Relaxed crystal structures

SrAu9Zn3 (C2/m), relaxed in r2SCAN:
{"group": "C2/m", "cell": {"a": 5.382, "b": 13.369, "c": 6.934, "beta": 108.73}, "sites": [["Sr", "2a", 0, 0, 0], ["Au", "2c", 0, 0, 0.5], ["Au", "8j", 0.0803, 0.3897, 0.2171], ["Au", "8j", 0.1365, 0.1786, 0.3334], ["Zn", "2d", 0, 0.5, 0.5], ["Zn", "4e", 0.25, 0.25, 0]]}

SrMg9Al3 (C2/m), relaxed in r2SCAN:
{"group": "C2/m", "cell": {"a": 5.722, "b": 14.292, "c": 7.7, "beta": 111.83}, "sites": [["Sr", "2a", 0, 0, 0], ["Mg", "2c", 0, 0, 0.5], ["Mg", "8j", 0.1043, 0.3894, 0.2155], ["Mg", "8j", 0.177, 0.1784, 0.3492], ["Al", "2d", 0, 0.5, 0.5], ["Al", "4e", 0.25, 0.25, 0]]}

NaMg9Al3 (C2/m), relaxed in r2SCAN:
{"group": "C2/m", "cell": {"a": 5.649, "b": 14.334, "c": 7.624, "beta": 110.9}, "sites": [["Na", "2a", 0, 0, 0], ["Mg", "2c", 0, 0, 0.5], ["Mg", "8j", 0.1003, 0.3911, 0.2126], ["Mg", "8j", 0.1708, 0.1777, 0.3467], ["Al", "2d", 0, 0.5, 0.5], ["Al", "4e", 0.25, 0.25, 0]]}

SrMg9Al3 (C2/m), relaxed in PBEsol:
{"group": "C2/m", "cell": {"a": 5.732, "b": 14.245, "c": 7.69, "beta": 111.86}, "sites": [["Sr", "2a", 0, 0, 0], ["Mg", "2c", 0, 0, 0.5], ["Mg", "8j", 0.104, 0.39, 0.2146], ["Mg", "8j", 0.1767, 0.1781, 0.349], ["Al", "2d", 0, 0.5, 0.5], ["Al", "4e", 0.25, 0.25, 0]]}

Li9BaZn3 (C2/m), relaxed in r2SCAN:
{"group": "C2/m", "cell": {"a": 5.319, "b": 14.511, "c": 7.369, "beta": 110.79}, "sites": [["Li", "2a", 0, 0, 0], ["Li", "8j", 0.1257, 0.1231, 0.7352], ["Li", "8j", 0.1658, 0.3182, 0.8464], ["Ba", "2d", 0, 0.5, 0.5], ["Zn", "2b", 0, 0.5, 0], ["Zn", "4f", 0.25, 0.25, 0.5]]}

LaAu9Zn3 (C2/m), relaxed in r2SCAN:
{"group": "C2/m", "cell": {"a": 5.346, "b": 13.414, "c": 6.94, "beta": 108.3}, "sites": [["La", "2a", 0, 0, 0], ["Au", "2c", 0, 0, 0.5], ["Au", "8j", 0.079, 0.3908, 0.2148], ["Au", "8j", 0.1354, 0.1779, 0.3313], ["Zn", "2d", 0, 0.5, 0.5], ["Zn", "4e", 0.25, 0.25, 0]]}

PrAu9Zn3 (C2/m), relaxed in r2SCAN:
{"group": "C2/m", "cell": {"a": 5.319, "b": 13.355, "c": 6.95, "beta": 108.16}, "sites": [["Pr", "2a", 0, 0, 0], ["Au", "2c", 0, 0, 0.5], ["Au", "8j", 0.0784, 0.3915, 0.2135], ["Au", "8j", 0.135, 0.178, 0.3308], ["Zn", "2d", 0, 0.5, 0.5], ["Zn", "4e", 0.25, 0.25, 0]]}

Li9SrAl3 (C2/m), relaxed in r2SCAN:
{"group": "C2/m", "cell": {"a": 5.446, "b": 13.855, "c": 7.463, "beta": 109.39}, "sites": [["Li", "2a", 0, 0, 0], ["Li", "8j", 0.119, 0.1177, 0.7325], ["Li", "8j", 0.1496, 0.3212, 0.8444], ["Sr", "2d", 0, 0.5, 0.5], ["Al", "2b", 0, 0.5, 0], ["Al", "4f", 0.25, 0.25, 0.5]]}

BaAu9Zn3 (C2/m), relaxed in r2SCAN:
{"group": "C2/m", "cell": {"a": 5.433, "b": 13.729, "c": 6.859, "beta": 108.51}, "sites": [["Ba", "2a", 0, 0, 0], ["Au", "2c", 0, 0, 0.5], ["Au", "8j", 0.0825, 0.3859, 0.2236], ["Au", "8j", 0.1342, 0.1792, 0.3364], ["Zn", "2d", 0, 0.5, 0.5], ["Zn", "4e", 0.25, 0.25, 0]]}
